Relaxed structures: K2Li2TiSe4

In K2Li2TiSe4, a fraction x of the K atoms was replaced by Cs. Every composition used one cell of 9 atoms with 2 of these sites, and the atoms and the lattice relaxed.

CsKLi2TiSe4 (P2), relaxed in PBEsol (VASP):
{"group": "P2", "cell": {"a": 6.165, "b": 6.131, "c": 7.253, "beta": 112.08}, "sites": [["Cs", "1b", 0, 0.2721, 0.5], ["K", "1d", 0.5, 0.7605, 0.5], ["Li", "1a", 0, 0.9936, 0], ["Li", "1c", 0.5, 0.496, 0], ["Se", "2e", 0.1861, 0.7702, 0.7986], ["Se", "2e", 0.3639, 0.2208, 0.2006], ["Ti", "1c", 0.5, 0.9956, 0]]}

CsKLi2TiSe4 (P2), relaxed in r2SCAN (VASP):
{"group": "P2", "cell": {"a": 6.232, "b": 6.198, "c": 7.381, "beta": 111.6}, "sites": [["Cs", "1b", 0, 0.2744, 0.5], ["K", "1d", 0.5, 0.7654, 0.5], ["Li", "1a", 0, 0.9897, 0], ["Li", "1c", 0.5, 0.4954, 0], ["Se", "2e", 0.1911, 0.7709, 0.8019], ["Se", "2e", 0.361, 0.219, 0.1958], ["Ti", "1c", 0.5, 0.9954, 0]]}

Cs2Li2TiSe4 (C222), relaxed in PBEsol (VASP):
{"group": "C222", "cell": {"a": 6.206, "b": 13.829, "c": 6.178}, "sites": [["Cs", "4k", 0.25, 0.25, 0.2673], ["Li", "2a", 0, 0, 0], ["Li", "2c", 0, 0.5, 0.5], ["Se", "8l", 0.2254, 0.4033, 0.7758], ["Ti", "2b", 0, 0.5, 0]]}

Cs2Li2TiSe4 (C222), relaxed in r2SCAN (VASP):
{"group": "C222", "cell": {"a": 6.286, "b": 14.118, "c": 6.252}, "sites": [["Cs", "4k", 0.25, 0.25, 0.2679], ["Li", "2a", 0, 0, 0], ["Li", "2c", 0, 0.5, 0.5], ["Se", "8l", 0.2241, 0.4055, 0.7769], ["Ti", "2b", 0, 0.5, 0]]}
